Relaxed structures from a DFT study of these cases:
- W in place of one Cu atom in the top plane of the Cu(110) surface
- W in place of one Cu atom 1.2 Å below the Cu(110) surface
- W in place of one Cu atom 2.5 Å below the Cu(110) surface
- W in place of one Cu atom 3.7 Å below the Cu(110) surface

They can include metastable forms, forms that only their symmetry keeps from distorting, and reference structures, such as a clean host or a free molecule. Many lattices were held, and may come from another functional. Learned potentials proposed many of the starting structures, and made any amorphous part.

A slab (53 Cu and 1 W atoms), relaxed in rev-vdW-DF2 with the first 18 atoms held:
54
Lattice="7.6515 0 0 -2.5505 7.2139 0 0 0 23.7" pbc="T T F"
Cu 0 0 5.5
Cu 3.401 1.202 5.5
Cu -0.85 2.405 5.5
Cu 2.551 3.607 5.5
Cu -1.7 4.809 5.5
Cu 1.7 6.012 5.5
Cu 5.526 0.601 6.775
Cu 1.275 1.803 6.775
Cu 4.676 3.006 6.775
Cu 0.425 4.208 6.775
Cu 3.826 5.41 6.775
Cu -0.425 6.613 6.775
Cu 0 0 8.05
Cu 3.401 1.202 8.05
Cu -0.85 2.405 8.05
Cu 2.551 3.607 8.05
Cu -1.7 4.809 8.05
Cu 1.7 6.012 8.05
Cu 5.531 0.604 9.328
Cu 1.276 1.806 9.326
Cu 4.678 3.005 9.325
Cu 0.423 4.209 9.325
Cu 3.825 5.408 9.326
Cu -0.43 6.609 9.328
Cu 0 0 10.601
Cu 3.403 1.203 10.6
Cu 6.799 2.406 10.608
Cu 2.551 3.607 10.602
Cu -1.697 4.807 10.608
Cu 1.698 6.011 10.6
Cu 5.523 0.602 11.877
Cu 1.268 1.8 11.875
Cu 4.675 3.004 11.885
Cu 0.426 4.209 11.885
Cu 3.833 5.413 11.875
Cu -0.422 6.611 11.876
Cu 3.395 1.203 13.14
Cu 2.551 3.607 13.133
Cu 1.706 6.01 13.14
Cu 0 0 13.157
Cu -0.849 2.409 13.152
Cu 5.949 4.803 13.153
Cu 5.506 0.61 14.473
Cu 1.286 1.821 14.479
Cu 4.672 3.002 14.471
Cu 0.429 4.211 14.47
Cu 3.815 5.393 14.481
Cu -0.405 6.603 14.471
Cu 3.376 1.193 15.636
Cu 2.55 3.607 15.626
Cu 1.723 6.02 15.636
W 0.001 0 15.658
Cu 6.791 2.416 15.665
Cu -1.69 4.797 15.665

A slab (53 Cu and 1 W atoms), relaxed in rev-vdW-DF2 with the first 18 atoms held:
54
Lattice="7.6515 0 0 -2.5505 7.2139 0 0 0 23.7" pbc="T T F"
Cu 0 0 5.5
Cu 3.401 1.202 5.5
Cu -0.85 2.405 5.5
Cu 2.551 3.607 5.5
Cu -1.7 4.809 5.5
Cu 1.7 6.012 5.5
Cu 5.526 0.601 6.775
Cu 1.275 1.803 6.775
Cu 4.676 3.006 6.775
Cu 0.425 4.208 6.775
Cu 3.826 5.41 6.775
Cu -0.425 6.613 6.775
Cu 0 0 8.05
Cu 3.401 1.202 8.05
Cu -0.85 2.405 8.05
Cu 2.551 3.607 8.05
Cu -1.7 4.809 8.05
Cu 1.7 6.012 8.05
Cu 5.526 0.602 9.33
Cu 1.28 1.802 9.334
Cu 4.676 3.005 9.327
Cu 0.425 4.208 9.321
Cu 3.825 5.41 9.327
Cu -0.43 6.614 9.334
Cu 0.002 0 10.617
Cu 3.398 1.201 10.617
Cu -0.837 2.408 10.594
Cu 2.552 3.606 10.609
Cu 5.949 4.809 10.609
Cu 1.688 6.009 10.594
Cu 5.526 0.601 11.87
Cu 1.28 1.8 11.911
Cu 4.683 2.996 11.881
Cu 0.425 4.208 11.885
Cu 3.819 5.417 11.881
Cu -0.43 6.613 11.912
Cu 6.792 2.381 13.147
Cu 1.711 6.033 13.147
Cu 3.401 1.199 13.173
Cu 2.577 3.605 13.163
Cu 5.925 4.807 13.163
Cu -2.551 7.213 13.174
Cu 5.527 0.6 14.474
Cu 1.286 1.794 14.535
Cu 4.681 2.998 14.486
W 0.425 4.206 14.51
Cu 3.821 5.413 14.486
Cu -0.436 6.618 14.535
Cu 3.432 1.199 15.668
Cu 6.765 2.394 15.716
Cu 2.577 3.602 15.734
Cu 5.924 4.81 15.735
Cu 1.737 6.019 15.715
Cu 5.07 7.212 15.669

A slab (53 Cu and 1 W atoms), relaxed in rev-vdW-DF2 with the first 18 atoms held:
54
Lattice="7.6515 0 0 -2.5505 7.2139 0 0 0 23.7" pbc="T T F"
Cu 0 0 5.5
Cu 3.401 1.202 5.5
Cu -0.85 2.405 5.5
Cu 2.551 3.607 5.5
Cu -1.7 4.809 5.5
Cu 1.7 6.012 5.5
Cu 5.526 0.601 6.775
Cu 1.275 1.803 6.775
Cu 4.676 3.006 6.775
Cu 0.425 4.208 6.775
Cu 3.826 5.41 6.775
Cu -0.425 6.613 6.775
Cu 0 0 8.05
Cu 3.401 1.202 8.05
Cu -0.85 2.405 8.05
Cu 2.551 3.607 8.05
Cu -1.7 4.809 8.05
Cu 1.7 6.012 8.05
Cu 5.522 0.603 9.324
Cu 1.269 1.801 9.318
Cu 4.678 3.004 9.331
Cu 0.424 4.209 9.331
Cu 3.832 5.413 9.318
Cu -0.421 6.61 9.324
Cu 0 0 10.6
Cu 3.393 1.205 10.597
Cu -0.848 2.406 10.61
Cu 2.551 3.607 10.591
Cu 5.95 4.808 10.61
Cu 1.709 6.008 10.597
Cu 5.502 0.601 11.88
Cu 1.292 1.821 11.884
Cu 4.669 3.001 11.889
Cu 0.432 4.212 11.889
Cu 3.809 5.392 11.884
Cu -0.4 6.612 11.88
W 0 -0.001 13.228
Cu 3.4 1.202 13.164
Cu 6.793 2.425 13.153
Cu 2.551 3.606 13.168
Cu -1.692 4.788 13.153
Cu 1.702 6.011 13.164
Cu 5.493 0.591 14.517
Cu 1.298 1.836 14.507
Cu 4.663 2.994 14.486
Cu 0.438 4.219 14.485
Cu 3.803 5.376 14.507
Cu -0.391 6.622 14.517
Cu -0.853 2.419 15.625
Cu 5.955 4.795 15.625
Cu 0.001 0 15.723
Cu 3.404 1.206 15.673
Cu 2.551 3.606 15.692
Cu 1.698 6.007 15.673

A slab (53 Cu and 1 W atoms), relaxed in rev-vdW-DF2 with the first 18 atoms held:
54
Lattice="7.6515 0 0 -2.5505 7.2139 0 0 0 23.7" pbc="T T F"
Cu 0 0 5.5
Cu 3.401 1.202 5.5
Cu -0.85 2.405 5.5
Cu 2.551 3.607 5.5
Cu -1.7 4.809 5.5
Cu 1.7 6.012 5.5
Cu 5.526 0.601 6.775
Cu 1.275 1.803 6.775
Cu 4.676 3.006 6.775
Cu 0.425 4.208 6.775
Cu 3.826 5.41 6.775
Cu -0.425 6.613 6.775
Cu 0 0 8.05
Cu 3.401 1.202 8.05
Cu -0.85 2.405 8.05
Cu 2.551 3.607 8.05
Cu -1.7 4.809 8.05
Cu 1.7 6.012 8.05
Cu 5.536 0.597 9.329
Cu 1.275 1.803 9.317
Cu 4.667 3.01 9.329
Cu 0.425 4.213 9.341
Cu 3.826 5.41 9.321
Cu -0.425 6.608 9.341
Cu 3.435 1.195 10.615
Cu 6.767 2.412 10.616
Cu 2.565 3.632 10.613
Cu 5.944 4.806 10.625
Cu 1.708 6.014 10.625
Cu 5.087 7.189 10.613
Cu 5.537 0.6 11.922
W 1.276 1.803 11.916
Cu 4.665 3.006 11.922
Cu 0.416 4.224 11.921
Cu 3.826 5.41 11.921
Cu -0.416 6.596 11.922
Cu 3.437 1.2 13.22
Cu 6.766 2.405 13.219
Cu 2.571 3.636 13.224
Cu 5.937 4.8 13.196
Cu 1.715 6.02 13.196
Cu 5.082 7.184 13.224
Cu 1.276 1.803 14.541
Cu 0.426 4.206 14.508
Cu -0.425 6.613 14.508
Cu 5.541 0.6 14.556
Cu 4.662 3.006 14.556
Cu 3.826 5.41 14.562
Cu 0.029 0.005 15.727
Cu 3.392 1.196 15.709
Cu -0.841 2.41 15.708
Cu 2.523 3.601 15.728
Cu -1.68 4.815 15.677
Cu 1.681 6.004 15.677
